Relaxed surfaces of MgTiIn2 (P4/mmm)

Miller indices refer to the conventional cell with roughly a = 4.3 Å, c = 4.2 Å. A slab's termination, or an adsorbate's site, needn't be the most stable one. Unless it was free, the lattice is the bulk crystal's, which may come from another functional.

A (111) slab (12 In, 6 Mg and 6 Ti atoms), relaxed in PBEsol:
24
Lattice="6.0106 0 0 2.881 5.2752 0 0 0 27.0441" pbc="T T F"
Mg 5.977 3.546 7.042
In 4.546 0.897 7.144
In 2.966 3.56 7.144
Ti 1.535 0.911 7.55
Mg 3.13 1.857 9.779
In 6.084 1.86 9.774
In 4.549 4.448 9.774
Ti 7.538 4.472 9.896
Mg 0.251 0.149 12.281
In 3.244 0.145 12.284
In 1.682 2.778 12.284
Ti 4.682 2.778 12.283
Ti 1.826 1.083 14.761
In 4.826 1.083 14.76
In 3.264 3.716 14.76
Mg 6.257 3.712 14.763
Ti 7.861 4.664 17.148
Mg 3.378 2.004 17.265
In 6.434 2.001 17.271
In 4.84 4.688 17.271
Ti 4.973 2.951 19.494
In 3.542 0.301 19.9
In 1.962 2.964 19.9
Mg 0.531 0.315 20.002

A (100) slab (8 In, 4 Mg and 4 Ti atoms), relaxed in PBEsol with the first 8 atoms held:
16
Lattice="4.1613 0 0 0 4.3372 0 0 0 29.8802" pbc="T T F"
Mg 0 0 11.687
In 2.081 2.169 11.687
In 2.081 0 13.856
Ti 0 2.169 13.856
Mg 0 0 16.024
In 2.081 2.169 16.024
In 2.081 0 18.193
Ti 0 2.169 18.193
Mg 0 0 7.178
In 2.081 2.169 7.258
In 2.081 0 9.431
Ti 0 2.169 9.592
Mg 0 0 20.383
In 2.081 2.169 20.387
Ti 0 2.169 22.362
In 2.081 0 22.75

A (211) slab (28 In, 14 Mg and 14 Ti atoms), relaxed in PBEsol:
56
Lattice="6.0106 0 0 0.4974 14.8158 0 0 0 27.0064" pbc="T T F"
In 3.617 14.564 7.386
Mg 0.535 14.734 7.373
In 1.967 12.225 8.044
In 1.744 5.083 8.167
Ti 4.708 4.966 8.507
Ti 5.008 12.335 8.47
Mg 3.087 2.445 8.717
Mg 3.364 9.746 8.801
In 0.368 9.77 8.912
In 6.069 2.52 8.953
In 4.77 7.415 9.85
In 4.573 0.021 10.02
Ti 2.055 14.804 10.002
Ti 1.753 7.369 10.058
In 3.493 12.25 10.847
Mg 0.262 4.882 10.891
In 3.229 4.859 10.88
Mg 0.545 12.264 10.87
In 1.691 2.383 11.65
In 1.934 9.781 11.668
Ti 4.677 2.389 11.772
Ti 4.929 9.803 11.771
In 0.345 7.318 12.627
Mg 3.368 7.304 12.619
In 0.632 14.722 12.641
Mg 3.611 14.708 12.631
Ti 1.814 4.816 13.503
In 4.819 4.816 13.503
Ti 2.062 12.224 13.503
In 5.068 12.224 13.503
Mg 0.259 2.328 14.387
In 3.283 2.314 14.38
Mg 0.513 9.74 14.375
In 3.493 9.726 14.365
Ti 4.961 7.243 15.234
Ti 5.206 14.645 15.236
In 2.191 14.667 15.338
In 1.937 7.249 15.356
In 0.398 4.773 16.126
Mg 3.365 4.75 16.115
Mg 3.58 12.183 16.137
In 0.632 12.198 16.159
Ti 1.874 2.263 16.948
Ti 2.07 9.644 17.004
In 5.065 9.611 16.987
In 4.868 2.218 17.157
In 3.569 7.112 18.053
In 3.756 14.678 18.094
Mg 0.761 14.702 18.206
Mg 0.54 7.187 18.29
Ti 4.93 4.666 18.499
Ti 5.127 12.113 18.536
In 1.883 4.549 18.839
In 2.157 12.223 18.963
Mg 3.59 9.714 19.634
In 0.508 9.884 19.621

A (101) slab (20 In, 10 Mg and 10 Ti atoms), relaxed in PBEsol:
40
Lattice="6.0106 0 0 0 8.6744 0 0 0 29.7137" pbc="T T F"
Mg 3.227 0 7.33
In 0.348 0 7.491
In 4.657 2.222 8.586
In 4.657 6.452 8.586
Ti 1.686 2.017 9.048
Ti 1.686 6.658 9.048
Mg 0.044 4.337 10.11
In 3.047 4.337 10.145
Mg 0.011 0 10.415
In 3.158 0 10.395
In 1.457 2.188 11.87
Ti 4.469 2.202 11.87
In 1.457 6.487 11.87
Ti 4.469 6.472 11.87
Mg 2.896 4.337 13.313
In 5.893 4.337 13.312
Mg 2.89 0 13.376
In 5.903 0 13.385
Ti 1.316 2.169 14.857
In 4.321 2.169 14.857
Ti 1.316 6.506 14.857
In 4.321 6.506 14.857
In 2.74 4.337 16.329
Mg 5.753 4.337 16.338
In 2.75 0 16.402
Mg 5.747 0 16.4
In 1.175 2.149 17.844
Ti 4.174 2.135 17.844
In 1.175 6.525 17.844
Ti 4.174 6.54 17.844
Mg 2.622 4.337 19.299
In 5.485 4.337 19.319
Mg 2.588 0 19.604
In 5.596 0 19.569
Ti 0.946 2.32 20.665
Ti 0.946 6.354 20.665
In 3.986 2.115 21.128
In 3.986 6.559 21.128
In 2.284 4.337 22.223
Mg 5.416 4.337 22.384
